Relaxed surfaces of LiVNiO4 (P4122)

Miller indices refer to the conventional cell with roughly a = 5.8 Å, c = 8.1 Å. A slab's termination, or an adsorbate's site, needn't be the most stable one. Unless it was free, the lattice is the bulk crystal's, which may come from another functional.

A (110) slab (12 Li, 12 Ni, 48 O and 12 V atoms, net moment 24 μB), relaxed in r2SCAN+U:
84
Lattice="8.188 0 0 0 8.2137 0 0 0 26.842" pbc="T T F"
O 0.753 6.136 8.147
O 5.556 6.282 8.217
O 2.629 8.016 8.219
O 7.431 8.161 8.151
Li 5.356 0.008 8.262
O 5.116 2.058 8.295
O 3.069 4.027 8.298
Li 2.83 6.075 8.262
O 0.871 1.953 8.352
Ni 7.072 2.047 8.427
Ni 1.112 4.038 8.425
O 7.314 4.13 8.353
V 0.985 0.188 8.61
V 7.2 5.896 8.61
V 4.093 3.042 9.25
O 1.076 0.111 10.303
O 3.143 2.024 10.308
O 5.043 4.06 10.308
O 7.11 5.973 10.302
O 3.042 6.147 10.343
Ni 5.087 6.099 10.289
Ni 3.099 8.199 10.29
O 5.145 8.152 10.344
O 7.098 1.961 10.415
O 1.088 4.125 10.414
Li 0.992 2.13 10.511
Li 7.197 3.956 10.513
V 6.119 0.953 11.38
V 2.067 5.132 11.379
Li 7.216 6.115 12.31
Li 0.97 8.185 12.311
Ni 3.056 2.031 12.41
O 5.116 1.997 12.357
O 3.07 4.088 12.356
Ni 5.131 4.053 12.41
O 1.073 6.089 12.384
O 5.051 6.099 12.368
O 3.136 8.199 12.369
O 7.113 8.21 12.384
O 1.026 2.098 12.483
O 7.162 3.987 12.484
V 4.094 7.149 13.373
V 0 3.042 13.469
Ni 1.038 6.138 14.432
O 3.068 6.205 14.359
O 5.12 8.094 14.358
Ni 7.151 8.16 14.432
O 3.021 1.982 14.458
Li 5.066 2.008 14.532
O 7.231 1.992 14.474
O 0.958 4.092 14.473
Li 3.124 4.078 14.531
O 5.169 4.103 14.458
O 7.166 6.104 14.485
O 1.024 8.195 14.486
V 2.027 1.025 15.463
V 6.163 5.06 15.462
Li 3.102 6.237 16.331
Li 5.085 8.063 16.329
O 3.006 0.018 16.428
O 5.184 6.067 16.427
O 5.172 1.867 16.54
O 1.052 2.04 16.499
O 7.137 4.045 16.498
O 3.018 4.218 16.539
O 0.951 6.131 16.534
O 7.239 8.167 16.534
Ni 7.195 1.993 16.553
Ni 0.995 4.092 16.552
V 0.001 7.149 17.592
V 5.082 1.789 18.233
V 3.109 4.295 18.232
Ni 5.21 6.153 18.415
Ni 2.982 8.145 18.417
O 4.968 0.024 18.489
O 3.223 6.06 18.49
O 7.166 6.165 18.547
O 1.025 8.134 18.544
Li 1.264 1.968 18.58
O 6.726 2.175 18.625
O 1.465 3.909 18.623
Li 6.926 4.115 18.58
O 3.341 2.029 18.695
O 4.851 4.055 18.691

A (110) slab (12 Li, 12 Ni, 48 O and 12 V atoms, net moment 24 μB), relaxed in r2SCAN+U:
84
Lattice="8.188 0 0 0 8.2137 0 0 0 28.9056" pbc="T T F"
O 0.958 6.264 7.375
O 7.23 8.11 7.375
V 0 7.187 8.283
O 1.117 0.127 9.284
O 4.893 0.14 9.338
Li 0.622 1.961 9.288
Li 7.566 4.2 9.288
O 3.295 6.02 9.338
O 7.071 6.033 9.284
O 6.895 2.208 9.371
O 1.293 3.952 9.371
Ni 5.253 6.419 9.393
Ni 2.935 7.955 9.393
V 6.005 1.14 10.27
V 2.183 5.02 10.27
Li 0.883 0.057 11.209
Li 7.305 6.103 11.209
O 7.029 0.155 11.262
O 5.003 2.14 11.334
O 3.185 4.02 11.334
O 1.159 6.005 11.262
O 3.094 0.014 11.405
O 5.094 6.146 11.405
Ni 3.004 2.036 11.535
O 1.011 2.12 11.462
O 7.177 4.04 11.462
Ni 5.184 4.124 11.535
V 0 3.08 12.449
V 4.094 7.187 12.391
Ni 7.122 0.013 13.334
Ni 1.066 6.148 13.334
O 3.093 6.209 13.368
O 7.191 6.163 13.431
O 0.997 8.211 13.431
O 5.095 8.165 13.368
O 2.992 2.008 13.502
Li 5.077 2.048 13.497
O 7.198 2.053 13.457
O 0.99 4.107 13.457
Li 3.111 4.112 13.497
O 5.196 4.152 13.502
V 1.966 1.027 14.453
V 6.222 5.134 14.453
O 2.992 0.045 15.403
Li 5.077 0.005 15.409
O 7.198 0 15.449
O 5.196 6.115 15.403
O 0.99 6.16 15.449
Li 3.111 6.155 15.409
O 0.997 2.056 15.474
O 5.095 2.102 15.538
O 3.093 4.058 15.538
O 7.191 4.105 15.474
Ni 7.122 2.041 15.572
Ni 1.066 4.12 15.572
V 4.094 3.08 16.515
V 0 7.187 16.457
Ni 3.004 0.017 17.37
Ni 5.184 6.143 17.37
O 7.177 6.227 17.444
O 1.011 8.147 17.444
O 3.094 2.039 17.501
O 5.094 4.121 17.501
O 7.029 1.898 17.643
O 1.159 4.262 17.643
O 3.185 6.247 17.572
O 5.003 8.127 17.572
Li 0.883 1.997 17.696
Li 7.305 4.164 17.696
V 6.005 0.913 18.635
V 2.183 5.247 18.635
Ni 2.935 2.312 19.512
Ni 5.253 3.849 19.512
O 1.293 6.315 19.535
O 6.895 8.059 19.535
Li 0.622 0.093 19.618
O 1.117 1.926 19.621
O 4.893 1.914 19.568
O 3.295 4.247 19.568
O 7.071 4.234 19.621
Li 7.566 6.067 19.618
V 0 3.08 20.622
O 7.23 2.157 21.53
O 0.958 4.004 21.53

A (210) slab (16 Li, 16 Ni, 64 O and 16 V atoms, net moment 32 μB), relaxed in r2SCAN+U:
112
Lattice="8.2137 0 0 0 12.9464 0 0 0 26.1498" pbc="T T F"
O 5.99 0.302 7.242
O 2.213 6.652 7.332
O 3.976 8.553 7.925
O 4.084 2.046 7.955
Li 2.262 2.145 8.132
V 5.055 0.732 8.455
O 1.804 3.913 8.544
Li 3.755 3.936 8.537
V 3.112 7.21 8.515
O 6.385 10.499 8.535
Ni 4.489 10.259 8.587
O 3.988 12.187 8.938
O 4.229 5.802 9.077
O 8.048 5.847 9.184
O 0.227 12.257 9.168
Ni 6.122 5.997 9.314
Ni 2.121 12.38 9.416
Li 8.079 1.179 9.822
O 6.121 1.283 9.788
V 0.904 4.565 9.778
O 2.001 7.781 9.829
V 7.354 11.044 9.769
O 2.085 1.332 9.893
Ni 0.017 7.781 9.861
O 6.2 7.834 9.95
O 8.171 3.283 10.435
O 0.084 9.697 10.368
O 4.016 3.224 10.54
O 4.176 9.7 10.485
Li 6.081 3.09 10.56
Li 2.102 9.653 10.693
O 2.01 5.197 10.997
O 6.303 11.653 11.029
Ni 4.059 5.162 11.087
O 6.122 5.185 11.129
Li 4.219 11.59 11.098
V 3.065 1.958 11.17
V 5.136 8.443 11.166
O 2.021 11.662 11.228
Ni 6.154 0.606 11.684
O 4.106 7.145 11.703
O 0.006 0.633 11.833
O 4.089 0.687 11.778
Ni 2.05 7.12 11.772
O 8.212 7.074 11.773
O 2.034 2.566 12.432
Ni 8.202 2.625 12.387
V 7.18 5.817 12.388
O 6.1 9.051 12.44
Li 8.202 9.147 12.369
O 6.153 2.555 12.457
O 2.119 9.039 12.526
V 1.016 12.31 12.462
O 4.164 4.479 13.036
O 8.143 4.561 13.014
Li 6.187 10.997 12.983
O 4.036 10.975 13.136
O 0.057 11.057 13.113
Li 2.08 4.539 13.167
O 6.226 6.497 13.623
O 2.046 0.034 13.693
O 6.141 0.023 13.718
V 5.123 3.226 13.687
O 1.993 6.485 13.71
Li 4.095 6.389 13.781
V 3.073 9.719 13.761
Ni 4.095 12.91 13.763
O 4.113 1.956 14.317
O 8.196 1.902 14.372
Ni 6.157 8.416 14.378
O 8.213 8.391 14.447
O 4.105 8.462 14.377
Ni 2.047 1.984 14.466
O 6.128 3.873 14.922
V 7.172 0.632 14.98
V 1.029 7.092 14.984
O 2.015 10.35 15.021
Li 0.112 3.946 15.052
O 2.196 3.883 15.121
Ni 8.166 10.374 15.063
O 6.117 10.338 15.153
Li 6.209 5.883 15.457
O 8.122 12.312 15.61
Li 1.974 12.446 15.59
O 0.069 5.836 15.664
O 4.065 12.253 15.715
O 4.191 5.839 15.782
O 2.093 7.702 16.2
O 6.192 1.257 16.257
Li 3.973 1.41 16.328
Ni 4.124 7.755 16.289
O 6.108 7.755 16.321
O 2.014 1.307 16.362
V 3.247 4.491 16.38
V 5.011 10.971 16.372
Ni 6.228 3.155 16.734
Ni 2.016 9.539 16.836
O 4.334 3.279 16.981
O 3.941 9.689 16.965
O 0.122 9.734 17.073
O 8.095 3.349 17.212
O 2.278 5.037 17.615
Ni 0.382 5.276 17.562
V 7.219 8.326 17.635
O 5.91 11.623 17.606
Li 7.862 11.599 17.612
V 0.949 1.857 17.695
Li 6.369 0.444 18.018
O 8.191 0.543 18.195
O 8.083 6.983 18.225
O 6.32 8.884 18.818
O 1.883 2.287 18.908

A (211) slab (20 Li, 20 Ni, 80 O and 20 V atoms, net moment 40 μB), relaxed in r2SCAN+U with the first 62 atoms held:
140
Lattice="10.0492 0 0 -3.3777 11.095 0 0 0 28.1126" pbc="T T F"
Li -1.678 7.77 11.539
Ni 0.01 2.283 11.639
Li 4.15 4.984 11.63
Li -0.793 5.083 11.57
Ni -2.549 10.549 11.619
Ni 2.528 10.613 11.581
V 3.35 1.731 11.9
V 1.685 7.327 11.917
O 6.694 1.305 12.148
O 1.696 1.25 12.181
O 5.939 3.985 12.175
O 0.084 6.822 12.238
O 5.04 6.825 12.237
O 4.158 9.543 12.213
O -0.831 9.606 12.219
O 0.879 4.001 12.297
Ni 6.703 5.765 12.796
Li 8.392 0.278 12.895
O 4.132 1.986 13.398
O 2.534 7.562 13.424
O 1.661 10.295 13.435
O 9.191 2.088 13.468
O 3.272 4.787 13.483
O 8.366 4.785 13.485
O 7.523 7.539 13.483
O 6.712 10.241 13.469
V 0.006 9.826 13.735
V 1.672 4.271 13.786
Li 5.92 1.046 14.039
Li 5.035 3.733 14.009
Li 0.814 0.947 14.1
Ni 4.164 6.512 14.089
Ni -0.808 6.576 14.05
Ni 3.346 9.342 14.108
V 8.398 3.29 14.387
V 6.686 8.789 14.37
O -0.02 8.363 14.618
O -0.775 11.043 14.645
O 1.704 2.788 14.707
O 6.798 2.785 14.708
O 0.822 5.506 14.682
O 5.883 5.569 14.688
O 5.031 8.308 14.651
O 4.215 11.059 14.767
Ni 3.367 1.728 15.265
Li 1.678 7.337 15.365
O -0.801 3.525 15.894
O 3.376 6.204 15.939
O -1.675 6.258 15.905
O -2.582 9.045 15.867
O 2.478 9.146 15.937
O 5.03 0.748 15.955
O -0.063 0.751 15.952
O 4.188 3.502 15.953
V 6.72 5.789 16.205
V 8.386 0.235 16.256
Ni 5.906 2.539 16.52
Li -0.793 8.104 16.509
Li -1.678 10.791 16.478
Ni 0.829 2.476 16.558
Ni 0.01 5.305 16.578
Li 4.15 8.005 16.569
O -0.452 6.698 7.273
O 1.163 1.068 7.407
Li 5.36 8.443 8.221
O 6.691 7.216 8.522
O 1.896 7.329 8.525
O 3.462 1.816 8.598
O 7.542 4.623 8.581
O 5.785 10.174 8.581
O 8.404 1.702 8.657
V 0.184 6.827 8.719
V 1.786 1.3 8.842
Li -2.392 9.027 9.02
Ni -0.92 3.529 9.108
Li 5.208 0.943 9.224
Ni 4.279 3.381 9.291
Ni 3.342 6.417 9.303
Li 2.664 8.975 9.313
V 6.668 5.78 9.375
V 8.367 0.252 9.457
O 4.875 5.229 9.497
O 0.086 5.257 9.549
O -0.687 8.131 9.605
O 0.828 2.558 9.7
O -1.613 10.81 9.747
O 3.273 10.808 9.685
O 5.939 2.583 9.843
O 4.294 8.046 9.818
Ni -0.053 9.784 10.399
Li 1.519 4.274 10.476
O 7.422 6.039 10.939
O 4.182 0.471 11.029
O 9.247 0.494 11.015
O 3.353 3.209 11.032
O 8.433 3.282 11.011
O 2.484 6.095 11.04
O 1.657 8.821 11.034
O 6.634 8.816 11.072
V 6.777 2.786 11.29
V 5.051 8.32 11.341
V 3.318 4.739 16.792
V 1.612 10.326 16.8
O 1.698 4.263 17.111
O 6.676 4.306 17.068
O 5.936 7.032 17.097
O 0.017 9.829 17.145
O 7.533 1.489 17.152
O 2.58 1.566 17.22
O 5.066 9.832 17.182
O 0.948 7.007 17.293
Li 8.454 3.359 17.625
Ni 6.785 8.8 17.681
O 4.09 4.978 18.344
O 2.469 10.554 18.292
O -0.935 5.025 18.402
O -0.048 2.196 18.459
O 5.165 2.259 18.524
O 3.432 7.813 18.631
O -1.763 7.9 18.555
O -2.558 10.464 18.588
V 3.434 1.722 18.747
Li 5.826 4.238 18.779
Li 5.057 6.595 18.759
V 1.703 7.313 18.812
Ni 6.675 1.106 18.896
Ni 4.055 9.601 18.879
Ni -0.739 9.572 19.018
Li 0.461 4.019 19.194
V -0.118 0.688 19.366
V -1.836 6.25 19.364
O 3.387 0.274 19.516
O 8.189 0.155 19.613
O 6.573 5.766 19.575
O 0.853 8.506 19.567
O 2.665 2.861 19.776
O 1.653 5.866 19.786
Ni 3.006 4.655 19.871
O 0.484 0.962 20.804
O -1.147 6.344 20.798

A (110) slab (24 Li, 24 Ni, 96 O and 24 V atoms, net moment 48 μB), relaxed in r2SCAN+U:
168
Lattice="8.188 0 0 0 16.4274 0 0 0 26.842" pbc="T T F"
O 0.614 5.797 7.895
O 5.728 6.273 8.016
O 2.446 8.089 8.047
O 7.562 8.545 7.955
Li 2.513 6.127 8.149
Li 4.851 0.031 8.231
O 0.822 1.703 8.226
O 3.01 3.898 8.181
Li 5.658 8.24 8.187
Li 3.35 14.272 8.232
O 0.801 14.52 8.175
O 7.369 16.212 8.162
O 5.048 1.948 8.262
Ni 1.056 3.759 8.295
O 7.214 3.794 8.33
O 5.165 10.423 8.262
O 3.135 12.372 8.337
O 7.355 12.609 8.261
O 5.366 14.533 8.303
O 2.807 16.185 8.28
Ni 7.014 1.783 8.387
O 0.966 10.547 8.387
Ni 7.119 10.575 8.364
V 7.199 5.543 8.488
V 0.978 8.806 8.541
Ni 1.167 12.541 8.451
V 7.078 14.358 8.619
V 1.094 16.374 8.594
V 4.041 2.984 9.178
V 4.138 11.342 9.262
Ni 5.093 6.108 10.143
O 4.989 4.053 10.187
O 7.103 5.832 10.178
O 3.012 6.183 10.173
Ni 3.094 8.245 10.188
O 5.179 8.173 10.223
O 1.085 8.514 10.231
O 1.089 0.01 10.283
O 3.096 1.993 10.274
O 1.096 4.086 10.285
O 3.189 10.288 10.281
O 7.088 14.304 10.31
O 7.11 1.871 10.377
Li 0.979 2.036 10.423
O 7.088 10.267 10.359
O 5.086 12.324 10.365
O 1.068 12.441 10.444
Ni 5.076 14.339 10.392
O 3.06 14.368 10.446
Ni 3.098 16.394 10.356
O 5.11 16.366 10.393
Li 7.177 3.835 10.457
Li 7.203 12.285 10.527
Li 0.999 10.492 10.558
V 2.054 5.143 11.223
V 6.125 9.211 11.292
V 6.114 0.939 11.39
V 2.068 13.369 11.458
Li 7.225 6.131 12.144
O 3.053 4.122 12.224
O 1.072 6.105 12.239
O 5.037 6.121 12.231
Li 0.967 8.227 12.184
O 5.104 2.025 12.309
Ni 3.04 2.059 12.347
Ni 5.113 4.078 12.287
O 3.133 8.222 12.277
O 7.128 8.257 12.292
O 5.13 10.214 12.321
Li 0.959 16.389 12.33
O 3.128 0.003 12.402
O 1.014 2.081 12.395
O 7.151 3.983 12.383
Ni 3.069 10.255 12.412
O 3.074 12.302 12.409
O 5.064 14.321 12.442
Li 7.21 14.34 12.37
O 7.1 16.404 12.401
O 1.032 10.368 12.51
O 7.164 12.236 12.52
Ni 5.138 12.273 12.469
O 1.06 14.323 12.454
V 4.091 7.155 13.265
V 8.185 3.051 13.364
V 4.091 15.39 13.411
V 8.186 11.285 13.51
O 0.97 4.12 14.333
O 5.154 4.118 14.321
Ni 1.043 6.168 14.306
O 3.07 6.205 14.255
O 5.126 8.073 14.266
O 3.005 2.036 14.374
O 7.222 2.011 14.373
Li 5.053 2.052 14.446
Li 3.115 4.1 14.406
O 7.168 6.139 14.365
Ni 7.163 8.186 14.362
O 3.057 14.458 14.392
O 5.108 16.359 14.38
Ni 7.134 16.381 14.429
O 1.036 8.227 14.454
O 3.033 10.184 14.483
O 7.227 10.219 14.498
O 0.943 12.32 14.544
O 5.166 12.336 14.537
Ni 1.019 14.363 14.488
O 1.009 16.415 14.466
Li 5.06 10.213 14.59
Li 3.131 12.309 14.632
O 7.147 14.319 14.551
V 6.161 5.072 15.317
V 2.02 1.074 15.385
V 2.03 9.23 15.483
V 6.148 13.298 15.553
Li 3.108 6.155 16.249
Li 5.092 7.949 16.217
O 7.154 4.073 16.329
O 5.162 6 16.331
Li 3.083 14.606 16.318
O 3.016 0.142 16.398
Ni 7.191 2.047 16.419
O 1.016 2.075 16.382
Ni 0.982 4.102 16.384
O 0.991 6.117 16.41
O 2.994 8.174 16.415
Li 5.073 16.405 16.351
O 7.19 0.02 16.501
O 5.182 2.003 16.492
O 2.994 4.137 16.466
O 7.282 8.153 16.494
O 5.179 9.927 16.544
O 5.19 14.355 16.491
Ni 7.188 10.195 16.587
O 1.085 10.268 16.552
Ni 0.999 12.333 16.633
O 7.106 12.257 16.603
O 3.009 12.609 16.598
O 0.894 14.388 16.588
V 0.044 7.099 17.513
V 8.135 15.457 17.597
V 5.188 2.067 18.181
V 2.984 4.082 18.156
V 5.072 9.635 18.234
Ni 5.26 5.899 18.324
V 3.105 12.898 18.288
Ni 2.919 0.231 18.388
O 7.228 6.069 18.438
Ni 3.025 7.866 18.41
O 5.059 7.893 18.388
O 3.12 14.647 18.446
O 0.953 0.066 18.514
Li 0.755 1.982 18.545
O 6.901 2.256 18.495
O 1.272 3.907 18.472
Li 7.442 4.169 18.542
O 3.26 5.832 18.513
O 1.07 8.018 18.513
Ni 5.15 14.682 18.481
O 4.916 0.31 18.55
O 3.275 2.229 18.613
O 4.895 3.921 18.601
Li 1.563 10.2 18.589
Li 6.606 12.312 18.626
O 7.103 14.543 18.594
O 6.539 10.352 18.728
O 3.467 9.896 18.819
O 1.633 12.168 18.759
O 4.707 12.644 18.881
